Relaxed structures: C2/m NbAs2(20-1) on P2/c LuTaO4(11-1)

4 cells of NbAs2(20-1) on 2 of LuTaO4(11-1), with [010] along [101]; the film is strained by +0.7% and −4.3% in the plane and +1.4% along its normal. The learned potential PET-MAD placed the film on the substrate, for up to three pairs of terminations. DFT then relaxed up to 6 Å on each side of the interface, with the rest of the substrate held and the rest of the film rigid, and the same atoms of each slab alone.

The interface (48 As, 24 Lu, 24 Nb, 96 O and 24 Ta atoms), relaxed in r2SCAN+rVV10:
216
Lattice="6.8425 0 0 -0.2497 13.1471 0 0 0 44.8" pbc="T T F"
O 0.913 4.821 6.675
O 4.21 11.394 6.675
O 6.68 1.027 6.959
O 3.134 7.601 6.959
O 4.662 5.218 7.051
O 1.116 11.791 7.051
O 2.684 1.464 7.37
O 5.98 8.037 7.37
Lu 4.726 0.646 7.821
O 4.979 2.845 7.824
Ta 6.413 4.192 7.79
Lu 1.18 7.22 7.821
O 1.433 9.418 7.824
Ta 2.867 10.766 7.79
Ta 1.233 0.35 7.897
Lu 2.923 3.731 7.88
Ta 4.529 6.923 7.897
Lu 6.219 10.305 7.88
O 0.884 3.224 8.741
O 4.181 9.798 8.741
O 6.367 5.774 8.843
O 2.821 12.347 8.843
O 2.776 5.775 8.858
O 6.072 12.349 8.858
O 1.151 0.758 9.873
O 4.448 7.332 9.873
O 4.707 0.945 10.016
O 1.161 7.519 10.016
O 3.204 3.273 10.062
O 6.5 9.847 10.062
O 5.945 3.728 10.683
O 2.399 10.301 10.683
Ta 2.778 6.276 10.761
Ta 6.074 12.85 10.761
Lu 1.15 2.808 10.878
Lu 4.446 9.382 10.878
Lu 6.19 5.98 11.026
Lu 2.644 12.553 11.026
Ta 4.574 2.559 11.123
Ta 1.028 9.133 11.123
O 1.402 5.093 11.198
O 4.699 11.667 11.198
O 4.158 5.496 11.764
O 0.612 12.069 11.764
O 6.218 1.354 11.897
O 2.672 7.927 11.897
O 2.897 1.419 11.99
O 6.194 7.993 11.99
O 4.445 3.03 13.032
O 0.899 9.604 13.032
O 1.124 3.095 13.125
O 4.421 9.669 13.125
O 6.454 5.5 13.237
O 2.908 12.073 13.237
O 2.412 5.914 13.825
O 5.708 12.488 13.825
Ta 2.785 1.896 13.901
Ta 6.081 8.47 13.901
Lu 4.433 5.044 13.998
Lu 0.887 11.618 13.998
Lu 6.206 1.587 14.119
Lu 2.66 8.16 14.119
Ta 1.011 4.735 14.216
Ta 4.308 11.308 14.216
O 1.384 0.717 14.292
O 4.681 7.29 14.292
O 4.185 1.131 14.88
O 0.638 7.705 14.88
O 2.672 3.535 14.992
O 5.968 10.109 14.992
O 6.194 3.601 15.085
O 2.648 10.174 15.085
O 0.898 5.212 16.127
O 4.195 11.785 16.127
O 4.421 5.277 16.22
O 0.875 11.851 16.22
O 6.454 1.108 16.332
O 2.908 7.681 16.332
O 2.412 1.522 16.921
O 5.708 8.096 16.921
Ta 6.081 4.078 16.996
Ta 2.535 10.651 16.996
Lu 4.433 0.652 17.094
Lu 0.886 7.226 17.094
Lu 2.66 3.768 17.214
Lu 5.956 10.342 17.214
Ta 1.011 0.343 17.312
Ta 4.308 6.916 17.312
O 4.681 2.898 17.387
O 1.135 9.472 17.387
O 0.638 3.313 17.975
O 3.935 9.886 17.975
O 5.968 5.717 18.088
O 2.422 12.29 18.088
O 2.648 5.782 18.18
O 5.944 12.356 18.18
O 0.922 0.802 19.224
O 4.176 7.391 19.226
O 4.468 0.908 19.304
O 0.846 7.473 19.327
O 2.942 3.296 19.434
O 6.172 9.844 19.424
O 5.73 3.699 20.035
O 2.113 10.247 20.001
Ta 2.515 6.276 20.095
Ta 5.831 12.814 20.086
Lu 0.928 2.826 20.166
Lu 4.141 9.418 20.194
Lu 5.937 5.931 20.318
Lu 2.386 12.523 20.294
Ta 4.335 2.509 20.421
O 1.114 5.107 20.44
Ta 0.709 9.096 20.422
O 4.412 11.657 20.426
O 0.368 12.012 21.049
O 3.902 5.473 21.082
O 6.03 1.304 21.194
O 2.703 1.39 21.245
O 2.381 7.906 21.216
O 5.851 7.948 21.282
O 1.182 3.197 22.313
O 4.357 2.934 22.369
O 0.526 9.534 22.364
O 4.108 9.697 22.428
O 2.612 11.847 22.384
O 6.18 5.333 22.618
Ta 2.609 1.825 23.194
Lu 4.085 5.023 23.247
O 2.096 5.929 23.182
Ta 5.614 8.507 23.171
O 5.507 12.254 23.158
Lu 0.7 11.558 23.273
O 1.111 0.684 23.421
Lu 5.929 1.44 23.397
Lu 2.264 8.207 23.423
Ta 0.776 4.595 23.53
O 4.324 7.239 23.477
Ta 3.927 11.375 23.614
O 3.909 0.626 23.711
O 2.831 3.428 24.323
O 0.181 7.787 24.332
O 2.135 10.208 24.432
O 5.246 9.939 24.529
O 6.66 3.276 24.6
As 1.62 5.284 26.137
As 5.048 5.306 26.095
As 5.16 1.37 26.223
As 3.373 7.955 26.196
As -0.026 12.006 26.152
As 3.425 11.951 26.172
As 1.707 1.35 26.316
As 0.026 8.038 26.267
Nb 5.085 9.906 26.746
Nb 1.746 9.966 26.724
Nb -0.025 3.292 26.802
Nb 3.396 3.307 26.774
Nb -0.042 6.029 28.012
Nb 3.387 6.027 28.043
Nb 1.629 12.602 28.11
Nb 5.059 12.616 28.094
As 0.105 1.384 28.614
As 3.554 1.389 28.596
As 1.714 7.982 28.55
As 5.07 7.956 28.584
As -0.053 10.65 28.747
As 1.693 4.077 28.797
As 5.118 4.077 28.783
As 3.373 10.637 28.793
As 0.015 5.823 30.749
As 3.438 5.821 30.753
As 1.603 12.404 30.787
As 5.03 12.391 30.774
As 0.074 1.992 30.946
As 3.495 1.992 30.946
As 1.66 8.565 30.946
As 5.081 8.565 30.946
Nb 1.763 3.891 31.559
Nb 5.184 3.891 31.559
Nb -0.072 10.465 31.559
Nb 3.349 10.465 31.559
Nb 0.122 0.029 32.707
Nb 3.544 0.029 32.707
Nb 1.708 6.602 32.707
Nb 5.13 6.602 32.707
As 1.812 1.929 33.319
As 5.233 1.929 33.319
As -0.024 8.503 33.319
As 3.398 8.503 33.319
As 0.029 4.689 33.529
As 3.45 4.689 33.529
As 1.615 11.263 33.529
As 5.036 11.263 33.529
As 1.729 6.403 35.441
As 5.151 6.403 35.441
As -0.106 12.977 35.441
As 3.315 12.977 35.441
As 1.778 2.553 35.624
As 5.199 2.553 35.624
As -0.058 9.126 35.624
As 3.364 9.126 35.624
Nb 0.051 4.449 36.235
Nb 3.472 4.449 36.235
Nb 1.636 11.023 36.235
Nb 5.058 11.023 36.235
Nb 1.843 0.647 37.394
Nb 5.264 0.647 37.394
Nb 0.007 7.22 37.394
Nb 3.428 7.22 37.394
As 0.125 2.505 38.059
As 3.547 2.505 38.059
As 1.711 9.079 38.059
As 5.132 9.079 38.059
As 1.737 5.314 38.157
As 5.158 5.314 38.157
As -0.098 11.887 38.157
As 3.323 11.887 38.157

The strained slab of C2/m NbAs2(20-1) alone (48 As and 24 Nb atoms), relaxed in r2SCAN+rVV10:
72
Lattice="6.8425 0 0 -0.2497 13.1471 0 0 0 25.6" pbc="T T F"
As 1.764 1.465 6.753
As 5.185 1.465 6.753
As 1.734 5.265 6.783
As 5.156 5.265 6.783
As -0.072 8.039 6.753
As 3.349 8.039 6.753
As -0.101 11.838 6.783
As 3.32 11.838 6.783
Nb 0.043 3.29 7.529
Nb 3.464 3.29 7.529
Nb 1.629 9.864 7.529
Nb 5.05 9.864 7.529
Nb 0.009 6.063 8.695
Nb 3.43 6.063 8.695
Nb 1.595 12.637 8.695
Nb 5.016 12.637 8.695
As 0.115 1.372 9.263
As 3.537 1.372 9.263
As 1.701 7.946 9.263
As 5.122 7.946 9.263
As 1.746 4.116 9.447
As 5.168 4.116 9.447
As -0.089 10.689 9.447
As 3.332 10.689 9.447
As 0.023 5.817 11.416
As 3.444 5.817 11.416
As 1.608 12.391 11.416
As 5.03 12.391 11.416
As 0.077 1.997 11.61
As 3.499 1.997 11.61
As 1.663 8.57 11.61
As 5.084 8.57 11.61
Nb 1.767 3.896 12.223
Nb 5.188 3.896 12.223
Nb -0.069 10.47 12.223
Nb 3.352 10.47 12.223
Nb 0.126 0.034 13.371
Nb 3.547 0.034 13.371
Nb 1.712 6.607 13.371
Nb 5.133 6.607 13.371
As 1.815 1.934 13.983
As 5.237 1.934 13.983
As -0.02 8.508 13.983
As 3.401 8.508 13.983
As 0.032 4.694 14.193
As 3.453 4.694 14.193
As 1.618 11.268 14.193
As 5.039 11.268 14.193
As 1.733 6.409 16.105
As 5.154 6.409 16.105
As -0.103 12.982 16.105
As 3.319 12.982 16.105
As 1.781 2.558 16.289
As 5.203 2.558 16.289
As -0.054 9.131 16.289
As 3.367 9.131 16.289
Nb 0.054 4.454 16.899
Nb 3.475 4.454 16.899
Nb 1.64 11.028 16.899
Nb 5.061 11.028 16.899
Nb 1.846 0.652 18.058
Nb 5.267 0.652 18.058
Nb 0.01 7.225 18.058
Nb 3.432 7.225 18.058
As 0.129 2.51 18.723
As 3.55 2.51 18.723
As 1.714 9.084 18.723
As 5.136 9.084 18.723
As 1.74 5.319 18.822
As 5.162 5.319 18.822
As -0.095 11.892 18.822
As 3.326 11.892 18.822
